Relaxed structures: Pm-3n Nb3Au(100) on Pnma Ni2Si(100)

2 cells of Nb3Au(100) on 2 of Ni2Si(100), with [01-1] along [001]; the film is strained by +0.5% and −4.9% in the plane and +1.8% along its normal. The learned potential PET-MAD placed the film on the substrate, for up to three pairs of terminations. DFT then relaxed up to 6 Å on each side of the interface, with the rest of the substrate held and the rest of the film rigid, and the same atoms of each slab alone.

The interface (10 Au, 30 Nb, 40 Ni and 20 Si atoms), relaxed in r2SCAN+rVV10:
100
Lattice="0 6.9961 0 -7.396 0 0 0 0 38.4" pbc="T T F"
Ni -6.472 0.457 7.252
Ni -2.774 0.457 7.252
Si -6.471 2.733 7.337
Si -2.773 2.733 7.337
Si -4.623 6.284 7.717
Si -0.925 6.284 7.717
Ni -4.623 3.982 7.847
Ni -0.925 3.982 7.847
Ni -4.623 1.614 8.409
Ni -0.925 1.614 8.409
Ni -6.471 5.438 8.809
Ni -2.773 5.438 8.809
Si -6.47 0.747 9.57
Si -2.772 0.747 9.57
Ni -6.471 3.05 9.609
Ni -2.773 3.05 9.609
Si -4.621 4.261 10.116
Si -0.923 4.261 10.116
Ni -4.622 6.555 10.195
Ni -0.924 6.555 10.195
Ni -4.623 1.965 10.903
Ni -0.925 1.965 10.903
Ni -6.472 4.97 11.307
Ni -2.774 4.97 11.307
Ni -6.472 0.415 11.88
Ni -2.774 0.415 11.88
Si -6.471 2.7 12.086
Si -2.773 2.7 12.086
Si -4.622 6.198 12.489
Si -0.924 6.198 12.489
Ni -4.622 3.917 12.676
Ni -0.924 3.917 12.676
Ni -4.607 1.413 13.319
Ni -0.926 1.431 13.348
Ni -2.783 5.57 13.736
Ni -6.458 5.509 13.754
Ni -2.77 3.079 14.293
Ni -6.476 3.051 14.379
Si -6.438 0.767 14.506
Si -2.792 0.793 14.614
Si -4.605 4.237 14.991
Si -0.908 4.241 15.014
Ni -0.915 6.562 15.084
Ni -4.624 6.497 15.213
Ni -4.545 1.986 15.746
Ni -1.102 2.058 15.839
Ni -2.704 4.976 16.137
Ni -6.449 4.982 16.27
Ni -6.444 0.409 16.671
Ni -2.925 0.429 16.875
Si -6.452 2.684 16.852
Ni -4.491 3.823 17.344
Si -1.047 6.268 17.313
Ni -0.827 3.958 17.678
Si -2.689 2.584 17.82
Si -4.71 6.122 17.789
Ni -4.871 1.456 18.308
Ni -0.548 1.53 18.253
Ni -2.776 5.032 18.601
Ni -6.782 6.215 18.739
Nb -6.155 3.796 19.276
Nb -2.574 0.37 19.437
Nb -1.556 2.925 20.399
Nb -7.096 1.221 20.642
Au -4.378 2.098 20.781
Au -0.724 5.535 20.783
Nb -5.206 6.437 20.763
Nb -3.445 4.698 20.983
Nb -6.198 3.897 22.02
Nb -2.512 0.355 22.073
Au -0.651 2.134 23.243
Nb -7.109 6.479 23.323
Nb -5.279 1.263 23.407
Nb -3.405 2.962 23.361
Nb -1.557 4.75 23.401
Au -4.361 5.63 23.459
Nb -2.444 0.384 24.702
Nb -6.191 3.83 24.719
Nb -7.08 1.267 25.998
Au -4.32 2.112 25.999
Nb -1.564 2.958 25.994
Nb -3.382 4.765 25.998
Au -0.622 5.61 25.999
Nb -5.262 6.457 25.994
Nb -2.474 0.361 27.352
Nb -6.172 3.859 27.352
Nb -5.263 1.269 28.64
Au -0.623 2.109 28.559
Nb -3.371 2.959 28.644
Nb -1.565 4.767 28.64
Au -4.321 5.607 28.559
Nb -7.069 6.457 28.644
Nb -2.475 0.364 30.051
Nb -6.173 3.862 30.051
Nb -7.131 1.28 31.101
Nb -1.511 2.936 31.108
Nb -3.433 4.778 31.101
Nb -5.209 6.434 31.108
Au -4.32 2.11 31.249
Au -0.622 5.608 31.249

The strained slab of Pm-3n Nb3Au(100) alone (10 Au and 30 Nb atoms), relaxed in r2SCAN+rVV10:
40
Lattice="0 6.9961 0 -7.396 0 0 0 0 25.6" pbc="T T F"
Nb -2.455 0.336 6.911
Nb -6.153 3.834 6.911
Au -4.337 2.047 7.855
Au -0.639 5.545 7.855
Nb -7.125 1.228 8.215
Nb -1.514 2.889 8.213
Nb -3.427 4.726 8.215
Nb -5.212 6.387 8.213
Nb -2.49 0.29 9.399
Nb -6.188 3.789 9.399
Nb -3.387 2.927 10.576
Nb -7.085 6.425 10.576
Nb -5.231 1.228 10.803
Au -0.629 2.062 10.814
Nb -1.533 4.726 10.802
Au -4.327 5.559 10.814
Nb -2.438 0.336 12.133
Nb -6.137 3.834 12.133
Nb -7.026 1.259 13.382
Au -4.266 2.104 13.384
Nb -1.51 2.95 13.379
Nb -3.328 4.757 13.382
Au -0.568 5.602 13.384
Nb -5.208 6.448 13.379
Nb -2.42 0.353 14.736
Nb -6.118 3.851 14.736
Au -0.569 2.101 15.944
Au -4.267 5.599 15.944
Nb -5.209 1.26 16.025
Nb -3.317 2.951 16.028
Nb -1.511 4.758 16.025
Nb -7.015 6.449 16.028
Nb -2.421 0.356 17.436
Nb -6.119 3.854 17.436
Nb -7.077 1.272 18.486
Nb -1.457 2.928 18.493
Nb -3.379 4.769 18.486
Nb -5.155 6.426 18.493
Au -4.266 2.102 18.634
Au -0.569 5.6 18.634

The interface (10 Au, 30 Nb, 40 Ni and 20 Si atoms), relaxed in r2SCAN+rVV10:
100
Lattice="0 6.9961 0 -7.396 0 0 0 0 38.4" pbc="T T F"
Ni -6.471 4.843 7.104
Ni -2.773 4.843 7.104
Ni -6.47 0.346 7.723
Ni -2.772 0.346 7.723
Si -6.469 2.627 7.757
Si -2.771 2.627 7.757
Si -4.62 6.073 7.808
Si -0.922 6.073 7.808
Ni -4.621 3.864 8.414
Ni -0.923 3.864 8.414
Ni -4.621 1.465 8.881
Ni -0.923 1.465 8.881
Ni -6.469 5.466 9.405
Ni -2.771 5.466 9.405
Ni -6.471 3.023 10.047
Ni -2.773 3.023 10.047
Si -6.469 0.732 10.084
Si -2.771 0.732 10.084
Si -4.621 4.254 10.647
Si -0.923 4.254 10.647
Ni -4.621 6.543 10.733
Ni -0.923 6.543 10.733
Ni -4.624 1.973 11.378
Ni -0.926 1.973 11.378
Ni -6.472 4.97 11.82
Ni -2.774 4.97 11.82
Ni -6.471 0.418 12.399
Ni -2.773 0.418 12.399
Si -6.471 2.7 12.585
Si -2.773 2.7 12.585
Si -4.622 6.198 12.989
Si -0.924 6.198 12.989
Ni -4.622 3.917 13.175
Ni -0.924 3.917 13.175
Ni -4.649 1.43 13.844
Ni -0.894 1.431 13.846
Ni -6.486 5.543 14.249
Ni -2.763 5.535 14.29
Ni -2.777 3.064 14.78
Ni -6.457 3.077 14.861
Si -2.763 0.786 15.034
Si -6.476 0.803 15.123
Si -4.582 4.237 15.529
Si -0.935 4.261 15.454
Ni -4.645 6.535 15.602
Ni -0.897 6.54 15.679
Ni -4.438 2.016 16.324
Ni -1.096 2.08 16.314
Ni -6.476 4.965 16.719
Ni -2.707 4.7 16.831
Ni -2.773 0.2 17.177
Si -6.46 2.677 17.166
Ni -6.456 0.401 17.363
Si -4.705 6.066 17.848
Si -0.822 6.02 17.964
Ni -4.737 3.763 18.15
Si -2.747 2.73 18.238
Ni -0.741 3.777 18.296
Ni -1.122 1.164 18.623
Ni -4.334 1.212 18.726
Nb -2.909 5.581 19.515
Nb -6.539 2.142 19.669
Nb -5.876 4.866 20.317
Nb -2.22 1.302 20.823
Nb -4.073 3.178 20.844
Au -1.133 3.894 20.93
Nb -0.384 6.637 20.95
Au -4.899 0.365 21.039
Nb -3.029 5.656 22.199
Nb -6.769 2.182 22.26
Au -5.003 3.998 23.427
Au -1.292 0.498 23.517
Nb -2.203 3.127 23.494
Nb -0.348 4.822 23.509
Nb -4.049 1.329 23.575
Nb -5.881 6.594 23.554
Nb -3.116 5.692 24.848
Nb -6.803 2.206 24.87
Au -4.966 0.454 26.145
Nb -2.21 1.3 26.139
Nb -4.028 3.107 26.143
Au -1.268 3.952 26.145
Nb -5.908 4.798 26.139
Nb -0.33 6.605 26.143
Nb -6.818 2.2 27.497
Nb -3.12 5.699 27.497
Au -1.269 0.45 28.705
Au -4.967 3.949 28.705
Nb -4.017 1.3 28.789
Nb -2.211 3.108 28.786
Nb -0.319 4.798 28.789
Nb -5.909 6.606 28.786
Nb -6.819 2.204 30.197
Nb -3.121 5.702 30.197
Nb -4.079 3.119 31.247
Nb -0.381 6.617 31.247
Nb -2.157 1.278 31.253
Nb -5.855 4.776 31.253
Au -4.966 0.452 31.395
Au -1.268 3.95 31.395

The interface (10 Au, 30 Nb, 40 Ni and 20 Si atoms), relaxed in r2SCAN+rVV10:
100
Lattice="0 6.9961 0 -7.396 0 0 0 0 38.4" pbc="T T F"
Ni -4.62 1.722 7.122
Ni -0.922 1.722 7.122
Ni -6.47 4.984 7.407
Ni -2.772 4.984 7.407
Si -6.47 2.739 7.958
Si -2.772 2.739 7.958
Si -4.62 6.193 8.052
Si -0.922 6.193 8.052
Ni -6.47 0.436 8.171
Ni -2.772 0.436 8.171
Ni -4.62 3.917 8.662
Ni -0.922 3.917 8.662
Ni -4.621 1.501 9.438
Ni -0.923 1.501 9.438
Ni -6.469 5.511 9.763
Ni -2.771 5.511 9.763
Ni -6.471 3.04 10.324
Ni -2.772 3.04 10.324
Si -6.47 0.74 10.55
Si -2.772 0.74 10.55
Si -4.621 4.264 10.93
Si -0.923 4.264 10.93
Ni -4.621 6.542 11.184
Ni -0.923 6.542 11.184
Ni -4.624 2.028 11.806
Ni -0.926 2.028 11.806
Ni -6.471 4.943 12.193
Ni -2.773 4.943 12.193
Ni -6.471 0.418 12.822
Ni -2.773 0.418 12.822
Si -6.471 2.7 13.008
Si -2.773 2.7 13.008
Si -4.623 6.185 13.427
Si -0.929 6.183 13.419
Ni -4.614 3.908 13.645
Ni -0.93 3.902 13.622
Ni -0.872 1.424 14.24
Ni -4.671 1.436 14.257
Ni -2.764 5.443 14.649
Ni -6.488 5.55 14.629
Ni -6.469 3.06 15.238
Si -2.767 0.707 15.265
Ni -2.763 2.994 15.345
Si -6.476 0.78 15.634
Si -0.899 4.237 15.908
Si -4.623 4.205 15.96
Ni -4.617 6.527 16.002
Ni -0.942 6.537 16.059
Ni -0.816 1.997 16.744
Ni -4.762 2.014 16.784
Ni -6.43 5.055 17.043
Ni -2.788 5.025 17.139
Ni -2.838 0.531 17.474
Ni -6.457 0.403 17.931
Si -2.715 2.789 17.899
Ni -0.889 3.974 18.258
Si -4.512 6.145 18.34
Ni -4.672 3.909 18.447
Si -1.171 6.46 18.386
Si -6.514 2.563 18.577
Nb -4.125 1.444 19.517
Nb -6.747 5.239 19.646
Nb -2.67 4.284 20.297
Nb -0.939 2.652 20.786
Au -1.778 6.909 20.788
Nb -6.492 0.81 20.873
Au -5.362 3.418 21.057
Nb -4.536 6.091 21.127
Nb -3.581 1.636 22.227
Nb -0.012 5.154 22.245
Nb -0.922 0.79 23.495
Nb -6.473 2.597 23.489
Au -1.873 3.458 23.464
Nb -2.745 6.09 23.451
Au -5.569 6.976 23.548
Nb -4.608 4.3 23.602
Nb -3.688 1.684 24.864
Nb -7.387 5.154 24.858
Nb -6.485 0.771 26.138
Nb -0.906 2.577 26.142
Au -5.543 3.423 26.144
Nb -2.787 4.269 26.138
Nb -4.604 6.075 26.142
Au -1.845 6.921 26.144
Nb -3.696 1.671 27.496
Nb -7.394 5.169 27.496
Au -1.845 3.419 28.704
Au -5.543 6.917 28.704
Nb -0.895 0.771 28.788
Nb -6.486 2.579 28.785
Nb -4.593 4.269 28.788
Nb -2.788 6.077 28.785
Nb -3.697 1.674 30.196
Nb 0 5.172 30.196
Nb -0.957 2.59 31.246
Nb -4.655 6.088 31.246
Nb -6.432 0.748 31.252
Nb -2.734 4.247 31.252
Au -5.543 3.42 31.394
Au -1.845 6.918 31.394
